Relaxed structures: Fm-3m MgS(100) on Ia-3 Y2O3(110)

12 cells of MgS(100) on 2 of Y2O3(110), with [010] along [001]; the film is strained by +2.2% and −3.7% in the plane and +0.8% along its normal. The learned potential PET-MAD placed the film on the substrate, for up to three pairs of terminations. DFT then relaxed up to 6 Å on each side of the interface, with the rest of the substrate held and the rest of the film rigid, and the same atoms of each slab alone.

The interface (84 Mg, 120 O, 84 S and 80 Y atoms), relaxed in r2SCAN+rVV10:
368
Lattice="6.1113 8.6428 0 -12.2227 8.6428 0 0 0 50.4" pbc="T T F"
O 0.858 4.26 7.471
O -8.394 10.981 7.534
O 0.773 10.981 7.534
O -2.197 12.902 7.471
O -2.515 5.924 7.689
O -6.718 6.985 7.732
O 2.449 6.985 7.732
Y -7.908 8.86 7.66
Y 1.259 8.86 7.66
O -5.571 14.566 7.689
Y 1.542 2.227 7.839
Y -1.514 10.87 7.839
Y -4.557 6.529 7.866
Y 4.61 6.529 7.866
O -0.659 1.963 8.041
Y -1.24 4.171 8.013
O -3.715 10.606 8.041
Y -4.295 12.814 8.013
O -9.955 8.663 8.078
O -0.788 8.663 8.078
Y -7.443 5.346 9.18
Y 1.724 5.346 9.18
O -3.915 7.834 9.415
O 5.252 7.834 9.415
O -5.128 5.229 9.457
Y -1.715 7.266 9.49
O -6.97 9.462 9.479
O 2.197 9.462 9.479
O -8.183 13.872 9.457
Y -4.771 15.909 9.49
Y -7.813 11.641 9.57
Y 1.353 11.641 9.57
O -2.564 3.384 9.712
O -0.466 5.402 9.713
O -5.62 12.027 9.712
O -3.521 14.044 9.713
Y -1.69 1.26 9.817
O 2.087 3.109 9.757
Y -4.746 9.903 9.817
O -0.969 11.751 9.757
O -9.899 8.544 11.127
O -0.732 8.544 11.127
O -7.11 6.441 11.202
O 2.057 6.441 11.202
Y -4.788 6.633 11.247
Y 4.379 6.633 11.247
O -0.462 2.312 11.393
O -3.517 10.955 11.393
Y -1.515 4.332 11.466
O -2.58 6.342 11.528
Y -7.643 8.645 11.48
Y 1.524 8.645 11.48
Y -4.57 12.975 11.466
O -5.636 14.985 11.528
Y -10.487 10.668 11.697
Y -1.32 10.668 11.697
O -8.169 10.855 11.698
O 0.998 10.855 11.698
O -5.371 8.72 11.79
O 3.796 8.72 11.79
Y -10.496 7.422 13.087
Y -1.329 7.422 13.087
O -2.583 3.242 13.166
O -0.473 5.26 13.248
O -5.117 5.587 13.175
O -5.638 11.884 13.166
O -3.529 13.903 13.248
O -8.173 14.229 13.175
Y -1.329 1.361 13.33
Y -7.441 5.683 13.33
Y 1.726 5.683 13.33
Y -4.385 10.004 13.33
O 2.061 3.468 13.412
O -0.994 12.111 13.412
O -8.306 7.841 13.485
O 0.861 7.841 13.485
O -11.361 9.449 13.494
O -2.194 9.449 13.494
Y -4.782 3.381 13.573
Y -7.838 12.024 13.573
O -5.25 8.638 14.882
O 3.917 8.638 14.882
Y -1.726 4.462 14.958
O -2.329 6.713 14.963
Y -4.782 13.105 14.958
O -5.385 15.356 14.963
O -8.44 10.482 15.12
O 0.727 10.482 15.12
Y 1.528 2.161 15.201
Y -4.583 6.482 15.201
Y 4.583 6.482 15.201
Y -1.528 10.803 15.201
O -0.727 2.482 15.283
O -3.782 11.125 15.283
O -6.838 6.251 15.439
O 2.329 6.251 15.439
Y -7.441 8.502 15.444
Y 1.726 8.502 15.444
O -3.917 4.326 15.52
O -6.973 12.969 15.52
Y -1.329 0.94 16.829
Y -4.385 9.583 16.829
O 2.194 3.515 16.909
O -0.862 5.123 16.917
O -0.862 12.158 16.909
O -3.917 13.766 16.917
O -11.228 9.496 16.99
O -2.061 9.496 16.99
Y -1.726 7.282 17.072
Y -7.838 11.603 17.072
Y 1.329 11.603 17.072
Y -4.782 15.924 17.072
O -4.05 7.377 17.228
O 5.117 7.377 17.228
O -8.694 7.704 17.155
O 0.473 7.704 17.155
O -6.584 9.722 17.236
O 2.583 9.722 17.236
Y -7.838 5.542 17.316
Y 1.329 5.542 17.316
O -3.782 4.231 18.624
O -6.838 12.874 18.624
O -0.994 2.119 18.706
Y 1.329 2.301 18.7
O -4.05 10.761 18.706
Y -1.726 10.944 18.7
Y -1.528 4.321 18.944
O -6.584 6.624 18.862
O 2.583 6.624 18.862
Y -7.639 8.643 18.944
Y 1.528 8.643 18.944
Y -4.583 12.964 18.944
O -8.694 10.661 19.025
O 0.473 10.661 19.025
Y -4.385 6.342 19.187
O -2.061 6.524 19.181
Y -7.441 14.984 19.187
O -5.117 15.167 19.181
O 0.727 4.412 19.263
O -2.329 13.055 19.263
Y -4.388 3.132 20.549
O 0.455 7.53 20.611
Y -7.415 11.73 20.618
O -8.706 7.583 20.691
O 2.587 9.592 20.658
O -11.248 9.917 20.676
O -2.048 9.903 20.675
Y -1.364 1.383 20.806
Y -7.451 5.671 20.835
Y 1.755 5.677 20.779
O -4.057 7.809 20.835
O -6.595 9.567 20.818
Y -4.365 10.007 20.821
O -5.301 5.152 20.925
O 5.116 7.781 20.907
O -5.203 12.168 20.922
O -2.195 3.568 21.005
Y -10.921 7.729 21.033
Y -1.754 7.69 21.028
O -8.273 13.745 20.988
O 0.888 4.353 22.327
O 0.696 10.997 22.335
Y 1.344 8.764 22.352
O -8.572 10.988 22.444
Y -7.895 8.742 22.507
O -2.108 12.915 22.489
O -2.414 6.18 22.603
O -5.33 14.82 22.591
Y 1.437 2.211 22.7
Y -4.67 6.525 22.702
O 2.42 6.816 22.683
Y -1.487 10.744 22.742
Y -7.607 15.09 22.741
O -0.76 2.034 22.873
O -6.962 6.793 22.857
O -3.716 10.575 22.949
Y -4.418 12.785 22.922
Y -1.292 4.293 23.03
O -0.854 8.623 23.01
O -10.064 8.668 23.101
O -5.992 11.699 23.831
O -5.249 4.973 24.039
O 2.451 9.579 23.964
Y 1.743 5.397 24.21
O 5.363 7.919 24.213
O -3.943 7.983 24.192
Y 1.479 11.594 24.342
Y -1.293 13.712 24.329
O -0.316 5.843 24.378
Y -1.824 7.37 24.414
Y -4.816 15.879 24.443
Y -8.012 11.507 24.476
Y -5.013 9.838 24.606
Y 4.402 9.83 24.58
O -8.12 13.707 24.594
O 1.704 3.251 24.744
O -7.168 9.398 24.723
O -2.428 3.363 24.842
O -0.692 11.442 24.827
O -3.672 13.983 24.781
Mg -7.627 13.759 26.537
Mg 1.083 3.519 26.66
Mg -4.085 13.759 26.737
Mg -7.321 9.307 26.767
Mg -0.367 10.996 26.778
Mg -2.463 3.483 26.854
S -5.623 11.72 26.938
S -8.759 7.356 27.046
S -1.731 8.854 26.955
S -0.573 1.641 27.123
S 2.392 6.075 27.063
S 1.924 9.682 27.07
S -6.033 15.504 27.129
S -4.707 4.606 27.196
S -9.071 10.981 27.24
S -1.057 5.45 27.258
S -5.138 8.251 27.258
Mg 0.433 7.553 27.408
S -2.068 12.595 27.371
Mg -3.244 6.66 27.502
Mg 3.923 8.141 27.45
Mg -10.633 8.999 27.527
Mg -6.621 6.107 27.573
Mg -3.561 10.481 27.578
S -2.599 3.165 29.805
S 0.969 3.847 29.808
Mg -4.678 4.485 29.819
Mg -1.071 5.284 29.808
Mg 2.442 5.947 29.824
Mg 1.979 9.731 29.762
S -0.111 11.044 29.842
Mg -9.137 11.163 29.83
Mg -5.73 11.81 29.768
S -7.685 13.294 29.785
Mg -0.57 1.773 29.872
S -3.12 6.796 29.925
Mg -8.748 7.458 29.881
S 0.467 7.513 29.869
S 4.004 8.196 29.86
Mg -5.178 8.262 29.902
S -10.775 8.916 29.915
Mg -1.575 8.926 29.942
S -7.211 9.623 29.878
S -3.632 10.375 29.943
Mg -2.092 12.569 29.917
S -4.14 13.949 29.862
Mg -6.152 15.349 29.86
S -6.657 6.069 29.958
S -0.573 1.722 32.48
Mg -2.61 3.163 32.48
Mg 0.955 3.883 32.48
S -4.647 4.603 32.48
S -1.083 5.323 32.48
Mg -6.684 6.043 32.48
S 2.482 6.043 32.48
Mg -3.12 6.764 32.48
S -8.722 7.484 32.48
Mg 0.445 7.484 32.48
S -5.157 8.204 32.48
Mg 4.01 8.204 32.48
Mg -10.759 8.925 32.48
S -1.592 8.925 32.48
Mg -7.194 9.645 32.48
S 1.973 9.645 32.48
Mg -3.629 10.365 32.48
S -9.231 11.085 32.48
Mg -0.064 11.085 32.48
S -5.666 11.805 32.48
S -2.101 12.526 32.48
Mg -7.703 13.246 32.48
Mg -4.138 13.966 32.48
S -6.175 15.406 32.48
Mg -0.573 1.722 35.09
S -2.61 3.163 35.09
S 0.955 3.883 35.09
Mg -4.647 4.603 35.09
Mg -1.083 5.323 35.09
S -6.684 6.043 35.09
Mg 2.482 6.043 35.09
S -3.12 6.764 35.09
Mg -8.722 7.484 35.09
S 0.445 7.484 35.09
Mg -5.157 8.204 35.09
S 4.01 8.204 35.09
S -10.759 8.925 35.09
Mg -1.592 8.925 35.09
S -7.194 9.645 35.09
Mg 1.973 9.645 35.09
S -3.629 10.365 35.09
Mg -9.231 11.085 35.09
S -0.064 11.085 35.09
Mg -5.666 11.805 35.09
Mg -2.101 12.526 35.09
S -7.703 13.246 35.09
S -4.138 13.966 35.09
Mg -6.175 15.406 35.09
S -0.573 1.722 37.701
Mg -2.61 3.163 37.701
Mg 0.955 3.883 37.701
S -4.647 4.603 37.701
S -1.083 5.323 37.701
Mg -6.684 6.043 37.701
S 2.482 6.043 37.701
Mg -3.12 6.764 37.701
S -8.722 7.484 37.701
Mg 0.445 7.484 37.701
S -5.157 8.204 37.701
Mg 4.01 8.204 37.701
Mg -10.759 8.925 37.701
S -1.592 8.925 37.701
Mg -7.194 9.645 37.701
S 1.973 9.645 37.701
Mg -3.629 10.365 37.701
S -9.231 11.085 37.701
Mg -0.064 11.085 37.701
S -5.666 11.805 37.701
S -2.101 12.526 37.701
Mg -7.703 13.246 37.701
Mg -4.138 13.966 37.701
S -6.175 15.406 37.701
S -2.612 3.159 40.278
S 0.953 3.879 40.278
S -6.686 6.04 40.278
S -3.121 6.76 40.278
S 0.444 7.48 40.278
S 4.009 8.201 40.278
S -10.76 8.921 40.278
S -7.195 9.641 40.278
S -3.63 10.361 40.278
S -0.065 11.082 40.278
S -7.704 13.242 40.278
S -4.139 13.962 40.278
Mg -0.572 1.724 40.361
Mg -4.646 4.604 40.361
Mg -1.081 5.325 40.361
Mg 2.484 6.045 40.361
Mg -8.72 7.485 40.361
Mg -5.156 8.206 40.361
Mg -1.591 8.926 40.361
Mg 1.974 9.646 40.361
Mg -9.23 11.086 40.361
Mg -5.665 11.807 40.361
Mg -2.1 12.527 40.361
Mg -6.174 15.408 40.361
Mg -2.611 3.163 42.794
Mg 0.954 3.883 42.794
Mg -6.685 6.043 42.794
Mg -3.12 6.764 42.794
Mg 0.445 7.484 42.794
Mg 4.01 8.204 42.794
Mg -10.759 8.924 42.794
Mg -7.194 9.645 42.794
Mg -3.629 10.365 42.794
Mg -0.064 11.085 42.794
Mg -7.704 13.246 42.794
Mg -4.139 13.966 42.794
S -0.574 1.719 42.986
S -4.648 4.599 42.986
S -1.083 5.32 42.986
S 2.482 6.04 42.986
S -8.722 7.48 42.986
S -5.157 8.201 42.986
S -1.592 8.921 42.986
S 1.972 9.641 42.986
S -9.232 11.082 42.986
S -5.667 11.802 42.986
S -2.102 12.522 42.986
S -6.176 15.403 42.986

The strained slab of Fm-3m MgS(100) alone (84 Mg and 84 S atoms), relaxed in r2SCAN+rVV10:
168
Lattice="6.1113 8.6428 0 -12.2227 8.6428 0 0 0 28.8" pbc="T T F"
S -0.573 1.73 6.49
S -4.647 4.611 6.49
S -1.082 5.331 6.49
S 2.483 6.051 6.49
S -8.721 7.491 6.49
S -5.156 8.212 6.49
S -1.591 8.932 6.49
S 1.974 9.652 6.49
S -9.23 11.093 6.49
S -5.665 11.813 6.49
S -2.1 12.533 6.49
S -6.175 15.414 6.49
Mg -2.609 3.171 6.685
Mg 0.956 3.891 6.685
Mg -6.683 6.052 6.685
Mg -3.119 6.772 6.685
Mg 0.447 7.492 6.685
Mg 4.011 8.213 6.685
Mg -10.758 8.933 6.685
Mg -7.193 9.653 6.685
Mg -3.628 10.373 6.685
Mg -0.063 11.094 6.685
Mg -7.702 13.254 6.685
Mg -4.137 13.974 6.685
Mg -0.572 1.732 9.13
Mg -4.646 4.613 9.13
Mg -1.081 5.333 9.13
Mg 2.484 6.053 9.13
Mg -8.72 7.494 9.13
Mg -5.155 8.214 9.13
Mg -1.59 8.934 9.13
Mg 1.975 9.655 9.13
Mg -9.23 11.095 9.13
Mg -5.665 11.815 9.13
Mg -2.1 12.535 9.13
Mg -6.174 15.416 9.13
S -2.609 3.172 9.198
S 0.956 3.892 9.198
S -6.683 6.053 9.198
S -3.118 6.773 9.198
S 0.447 7.494 9.198
S 4.011 8.214 9.198
S -10.758 8.934 9.198
S -7.193 9.654 9.198
S -3.628 10.374 9.198
S -0.063 11.095 9.198
S -7.702 13.255 9.198
S -4.137 13.976 9.198
S -0.571 1.736 11.79
Mg -2.608 3.176 11.79
Mg 0.957 3.897 11.79
S -4.645 4.617 11.79
S -1.08 5.337 11.79
Mg -6.682 6.057 11.79
S 2.485 6.057 11.79
Mg -3.117 6.777 11.79
S -8.719 7.498 11.79
Mg 0.448 7.498 11.79
S -5.154 8.218 11.79
Mg 4.013 8.218 11.79
Mg -10.756 8.938 11.79
S -1.589 8.938 11.79
Mg -7.191 9.658 11.79
S 1.976 9.658 11.79
Mg -3.627 10.379 11.79
S -9.229 11.099 11.79
Mg -0.062 11.099 11.79
S -5.664 11.819 11.79
S -2.099 12.539 11.79
Mg -7.701 13.259 11.79
Mg -4.136 13.98 11.79
S -6.173 15.42 11.79
Mg -0.571 1.736 14.4
S -2.608 3.176 14.4
S 0.957 3.897 14.4
Mg -4.645 4.617 14.4
Mg -1.08 5.337 14.4
S -6.682 6.057 14.4
Mg 2.485 6.057 14.4
S -3.117 6.777 14.4
Mg -8.719 7.498 14.4
S 0.448 7.498 14.4
Mg -5.154 8.218 14.4
S 4.013 8.218 14.4
S -10.756 8.938 14.4
Mg -1.589 8.938 14.4
S -7.191 9.658 14.4
Mg 1.976 9.658 14.4
S -3.627 10.379 14.4
Mg -9.229 11.099 14.4
S -0.062 11.099 14.4
Mg -5.664 11.819 14.4
Mg -2.099 12.539 14.4
S -7.701 13.259 14.4
S -4.136 13.98 14.4
Mg -6.173 15.42 14.4
S -0.571 1.736 17.01
Mg -2.608 3.176 17.01
Mg 0.957 3.897 17.01
S -4.645 4.617 17.01
S -1.08 5.337 17.01
Mg -6.682 6.057 17.01
S 2.485 6.057 17.01
Mg -3.117 6.777 17.01
S -8.719 7.498 17.01
Mg 0.448 7.498 17.01
S -5.154 8.218 17.01
Mg 4.013 8.218 17.01
Mg -10.756 8.938 17.01
S -1.589 8.938 17.01
Mg -7.191 9.658 17.01
S 1.976 9.658 17.01
Mg -3.627 10.379 17.01
S -9.229 11.099 17.01
Mg -0.062 11.099 17.01
S -5.664 11.819 17.01
S -2.099 12.539 17.01
Mg -7.701 13.259 17.01
Mg -4.136 13.98 17.01
S -6.173 15.42 17.01
S -2.609 3.173 19.588
S 0.956 3.893 19.588
S -6.683 6.054 19.588
S -3.118 6.774 19.588
S 0.447 7.494 19.588
S 4.011 8.214 19.588
S -10.758 8.934 19.588
S -7.193 9.655 19.588
S -3.628 10.375 19.588
S -0.063 11.095 19.588
S -7.702 13.256 19.588
S -4.137 13.976 19.588
Mg -0.57 1.737 19.671
Mg -4.644 4.618 19.671
Mg -1.079 5.338 19.671
Mg 2.486 6.059 19.671
Mg -8.718 7.499 19.671
Mg -5.153 8.219 19.671
Mg -1.588 8.94 19.671
Mg 1.977 9.66 19.671
Mg -9.227 11.1 19.671
Mg -5.662 11.82 19.671
Mg -2.097 12.541 19.671
Mg -6.172 15.422 19.671
Mg -2.608 3.176 22.104
Mg 0.957 3.897 22.104
Mg -6.683 6.057 22.104
Mg -3.118 6.777 22.104
Mg 0.447 7.498 22.104
Mg 4.012 8.218 22.104
Mg -10.757 8.938 22.104
Mg -7.192 9.658 22.104
Mg -3.627 10.379 22.104
Mg -0.062 11.099 22.104
Mg -7.701 13.259 22.104
Mg -4.136 13.98 22.104
S -0.571 1.732 22.296
S -4.646 4.613 22.296
S -1.081 5.333 22.296
S 2.484 6.054 22.296
S -8.72 7.494 22.296
S -5.155 8.214 22.296
S -1.59 8.935 22.296
S 1.975 9.655 22.296
S -9.229 11.095 22.296
S -5.664 11.816 22.296
S -2.099 12.536 22.296
S -6.174 15.417 22.296

The interface (84 Mg, 120 O, 84 S and 80 Y atoms), relaxed in r2SCAN+rVV10:
368
Lattice="6.1113 8.6428 0 -12.2227 8.6428 0 0 0 50.4" pbc="T T F"
Y 1.737 5.123 7.548
O -3.744 8.007 7.514
O 5.423 8.007 7.514
O -7.068 9.467 7.501
O 2.099 9.467 7.501
Y -1.319 13.765 7.548
O -5.24 5.138 7.588
O -8.296 13.781 7.588
O -0.431 5.522 7.71
Y -7.842 11.571 7.749
Y 1.325 11.571 7.749
O -3.487 14.165 7.71
O 2.05 3.072 7.834
Y -1.753 7.263 7.762
O -1.006 11.714 7.834
Y -4.809 15.906 7.762
O -2.675 3.271 7.896
Y -4.915 9.826 7.922
Y 4.252 9.826 7.922
O -5.731 11.913 7.896
Y -4.772 6.605 9.126
Y 4.395 6.605 9.126
O -9.924 8.548 9.127
O -0.757 8.548 9.127
O -7.128 6.404 9.257
O 2.039 6.404 9.257
O -0.489 2.272 9.411
Y -1.496 4.283 9.377
Y -7.665 8.625 9.444
Y 1.502 8.625 9.444
O -3.545 10.914 9.411
Y -4.552 12.926 9.377
O -2.563 6.33 9.533
O -5.618 14.972 9.533
Y -10.536 10.656 9.729
Y -1.369 10.656 9.729
O -5.429 8.737 9.78
O 3.738 8.737 9.78
O -8.204 10.816 9.773
O 0.963 10.816 9.773
Y -1.328 7.403 11.143
Y -4.384 16.046 11.143
O -2.573 3.25 11.191
O -5.1 5.609 11.17
O -5.628 11.893 11.191
O -8.156 14.252 11.17
O -0.473 5.261 11.274
O -3.529 13.904 11.274
Y -1.347 1.367 11.354
O 2.052 3.471 11.44
Y -7.439 5.679 11.373
Y 1.728 5.679 11.373
Y -4.403 10.01 11.354
O -1.004 12.114 11.44
O -8.332 7.836 11.516
O 0.835 7.836 11.516
O -11.372 9.431 11.529
O -2.205 9.431 11.529
Y -4.769 3.394 11.594
Y -7.825 12.037 11.594
O -5.25 8.638 12.904
O 3.917 8.638 12.904
Y -1.726 4.462 12.98
O -2.329 6.713 12.985
Y -4.782 13.105 12.98
O -5.385 15.356 12.985
O -8.44 10.482 13.142
O 0.727 10.482 13.142
Y 1.528 2.161 13.223
Y -4.583 6.482 13.223
Y 4.583 6.482 13.223
Y -1.528 10.803 13.223
O -0.727 2.482 13.304
O -3.782 11.125 13.304
O -3.917 4.326 13.542
O -6.838 6.251 13.461
O 2.329 6.251 13.461
Y -7.441 8.502 13.466
Y 1.726 8.502 13.466
O -6.973 12.969 13.542
Y -1.329 0.94 14.851
O 2.194 3.515 14.93
O -0.862 5.123 14.939
Y -4.385 9.583 14.851
O -0.862 12.158 14.93
O -3.917 13.766 14.939
O -11.228 9.496 15.012
O -2.061 9.496 15.012
Y -1.726 7.282 15.094
Y -7.838 11.603 15.094
Y 1.329 11.603 15.094
Y -4.782 15.924 15.094
O -4.05 7.377 15.249
O 5.117 7.377 15.249
O -8.694 7.704 15.177
O 0.473 7.704 15.177
Y -7.838 5.542 15.337
Y 1.329 5.542 15.337
O -6.584 9.722 15.258
O 2.583 9.722 15.258
O -3.782 4.231 16.646
O -6.838 12.874 16.646
O -0.994 2.119 16.727
Y 1.329 2.301 16.722
O -4.05 10.761 16.727
Y -1.726 10.944 16.722
O -6.584 6.624 16.884
O 2.583 6.624 16.884
Y -1.528 4.321 16.965
Y -7.639 8.643 16.965
Y 1.528 8.643 16.965
O -8.694 10.661 17.047
O 0.473 10.661 17.047
Y -4.583 12.964 16.965
Y -4.385 6.342 17.209
O -2.061 6.524 17.203
Y -7.441 14.984 17.209
O -5.117 15.167 17.203
O 0.727 4.412 17.285
O -2.329 13.055 17.285
Y -4.385 3.101 18.593
Y -7.441 11.743 18.593
O -8.694 7.563 18.673
O 0.473 7.563 18.673
O -11.228 9.908 18.681
O -2.061 9.908 18.681
Y -1.329 1.361 18.837
Y -7.441 5.683 18.837
Y 1.726 5.683 18.837
O -6.584 9.582 18.754
O 2.583 9.582 18.754
Y -4.385 10.004 18.837
O -4.05 7.79 18.919
O 5.117 7.79 18.919
O -2.194 3.52 18.992
O -5.25 5.128 19
O -5.25 12.163 18.992
O -8.306 13.77 19
Y -10.893 7.703 19.08
Y -1.726 7.703 19.08
O 0.858 4.311 20.37
Y 1.308 8.78 20.406
O 0.693 11.018 20.419
O -2.231 12.966 20.379
Y -7.819 8.799 20.505
O -8.392 11.053 20.513
O -2.321 6.14 20.638
Y -4.585 6.491 20.686
Y 4.586 6.499 20.72
Y -10.674 10.797 20.676
Y -1.54 10.791 20.722
O -5.397 14.828 20.654
O -6.834 6.826 20.752
O 2.331 6.794 20.771
Y -1.293 4.168 20.932
Y -4.397 12.828 20.941
O -0.704 1.913 20.977
O -10.03 8.652 20.973
O -3.801 10.572 20.961
O -0.87 8.616 21.07
Y -7.435 5.301 22.309
Y 1.792 5.262 22.339
O 2.247 9.432 22.26
O -5.148 5.152 22.395
O -3.954 7.814 22.425
O 5.215 7.851 22.523
O -6.864 9.533 22.501
Y 1.364 11.605 22.515
O -8.108 13.855 22.523
Y -7.79 11.658 22.643
Y -4.761 15.986 22.63
O 2.084 3.063 22.692
O -2.474 3.331 22.714
Y -1.811 7.213 22.672
O -0.95 11.726 22.691
O -5.607 12.093 22.745
O -3.552 14.099 22.729
O -0.415 5.369 22.795
Y 4.358 9.854 22.941
Y -4.637 9.909 22.959
O -9.661 8.703 23.795
O -7.091 6.646 23.975
O 2.175 6.485 24.074
Y -4.845 6.574 24.109
Y 1.319 8.504 24.072
O -0.967 8.645 24.149
Y 4.338 6.774 24.233
O -3.375 11.236 24.201
O -2.789 5.872 24.259
Y -4.498 13.094 24.337
Y -1.455 4.257 24.357
Y -7.505 8.72 24.414
O 0.99 10.685 24.413
Y -10.395 10.566 24.484
Y -1.231 10.695 24.593
O -5.656 15.043 24.619
O -0.376 2.095 24.655
O 3.372 8.912 24.73
O -5.154 8.635 24.823
O -8.236 10.96 24.79
Mg 2.769 9.702 26.491
Mg -5.457 15.497 26.562
Mg -4.53 8.507 26.707
Mg -0.263 1.68 26.752
S 1.494 3.933 26.818
Mg -8.389 11.266 26.778
S -2.115 3.316 27.023
S -10.137 8.967 26.989
S -7.026 13.304 26.999
S -3.524 13.889 27.013
S -6.085 6.063 27.06
S 1.052 7.579 27.064
S 4.647 8.074 27.183
S -2.951 10.444 27.201
S 0.444 11.082 27.239
Mg 2.991 6.008 27.348
S -2.565 6.823 27.253
S -6.651 9.607 27.313
Mg -4.117 4.651 27.426
Mg -0.424 5.508 27.428
Mg -8.187 7.407 27.456
Mg -1.033 8.835 27.46
Mg -5.116 11.714 27.49
Mg -1.439 12.634 27.498
S 0 1.768 29.686
Mg 4.647 8.232 29.745
Mg -10.211 8.988 29.697
Mg -2.037 3.138 29.818
Mg 1.528 3.824 29.802
S -0.474 5.343 29.839
S 3.035 6.017 29.806
Mg -6.034 6.145 29.83
Mg -2.571 6.802 29.817
Mg 1.121 7.604 29.819
S 2.6 9.673 29.82
Mg -3.042 10.342 29.842
S -8.643 11.134 29.758
Mg 0.539 11.069 29.811
Mg -7.099 13.313 29.777
S -5.566 15.425 29.83
S -4.063 4.613 29.876
S -8.177 7.47 29.861
S -4.583 8.253 29.86
S -0.988 8.93 29.91
Mg -6.651 9.645 29.856
S -5.073 11.834 29.884
S -1.52 12.586 29.906
Mg -3.602 13.987 29.887
Mg 0.014 1.746 32.444
S -2.023 3.186 32.444
S 1.542 3.907 32.444
Mg -4.06 4.627 32.444
Mg -0.495 5.347 32.444
S -6.097 6.067 32.444
Mg 3.07 6.067 32.444
S -2.532 6.787 32.444
Mg -8.134 7.508 32.444
S 1.033 7.508 32.444
Mg -4.569 8.228 32.444
S 4.598 8.228 32.444
S -10.171 8.948 32.444
Mg -1.004 8.948 32.444
S -6.606 9.668 32.444
Mg 2.561 9.668 32.444
S -3.041 10.389 32.444
Mg -8.643 11.109 32.444
S 0.524 11.109 32.444
Mg -5.078 11.829 32.444
Mg -1.513 12.549 32.444
S -7.115 13.27 32.444
S -3.55 13.99 32.444
Mg -5.588 15.43 32.444
S 0.014 1.746 35.055
Mg -2.023 3.186 35.055
Mg 1.542 3.907 35.055
S -4.06 4.627 35.055
S -0.495 5.347 35.055
Mg -6.097 6.067 35.055
S 3.07 6.067 35.055
Mg -2.532 6.787 35.055
S -8.134 7.508 35.055
Mg 1.033 7.508 35.055
S -4.569 8.228 35.055
Mg 4.598 8.228 35.055
Mg -10.171 8.948 35.055
S -1.004 8.948 35.055
Mg -6.606 9.668 35.055
S 2.561 9.668 35.055
Mg -3.041 10.389 35.055
S -8.643 11.109 35.055
Mg 0.524 11.109 35.055
S -5.078 11.829 35.055
S -1.513 12.549 35.055
Mg -7.115 13.27 35.055
Mg -3.55 13.99 35.055
S -5.588 15.43 35.055
Mg 0.014 1.746 37.665
S -2.023 3.186 37.665
S 1.542 3.907 37.665
Mg -4.06 4.627 37.665
Mg -0.495 5.347 37.665
S -6.097 6.067 37.665
Mg 3.07 6.067 37.665
S -2.532 6.787 37.665
Mg -8.134 7.508 37.665
S 1.033 7.508 37.665
Mg -4.569 8.228 37.665
S 4.598 8.228 37.665
S -10.171 8.948 37.665
Mg -1.004 8.948 37.665
S -6.606 9.668 37.665
Mg 2.561 9.668 37.665
S -3.041 10.389 37.665
Mg -8.643 11.109 37.665
S 0.524 11.109 37.665
Mg -5.078 11.829 37.665
Mg -1.513 12.549 37.665
S -7.115 13.27 37.665
S -3.55 13.99 37.665
Mg -5.588 15.43 37.665
S 0.013 1.742 40.243
S -4.061 4.623 40.243
S -0.496 5.343 40.243
S 3.069 6.064 40.243
S -8.135 7.504 40.243
S -4.57 8.224 40.243
S -1.005 8.945 40.243
S 2.56 9.665 40.243
S -8.645 11.105 40.243
S -5.08 11.825 40.243
S -1.515 12.546 40.243
S -5.589 15.427 40.243
Mg -2.022 3.188 40.325
Mg 1.543 3.908 40.325
Mg -6.096 6.069 40.325
Mg -2.531 6.789 40.325
Mg 1.034 7.509 40.325
Mg 4.599 8.229 40.325
Mg -10.17 8.95 40.325
Mg -6.605 9.67 40.325
Mg -3.04 10.39 40.325
Mg 0.525 11.11 40.325
Mg -7.114 13.271 40.325
Mg -3.549 13.991 40.325
Mg 0.014 1.746 42.759
Mg -4.06 4.627 42.759
Mg -0.495 5.347 42.759
Mg 3.07 6.067 42.759
Mg -8.134 7.508 42.759
Mg -4.569 8.228 42.759
Mg -1.005 8.948 42.759
Mg 2.56 9.668 42.759
Mg -8.644 11.109 42.759
Mg -5.079 11.829 42.759
Mg -1.514 12.549 42.759
Mg -5.588 15.43 42.759
S -2.023 3.183 42.95
S 1.542 3.903 42.95
S -6.098 6.064 42.95
S -2.533 6.784 42.95
S 1.032 7.504 42.95
S 4.597 8.224 42.95
S -10.172 8.945 42.95
S -6.607 9.665 42.95
S -3.042 10.385 42.95
S 0.523 11.105 42.95
S -7.116 13.266 42.95
S -3.551 13.986 42.95
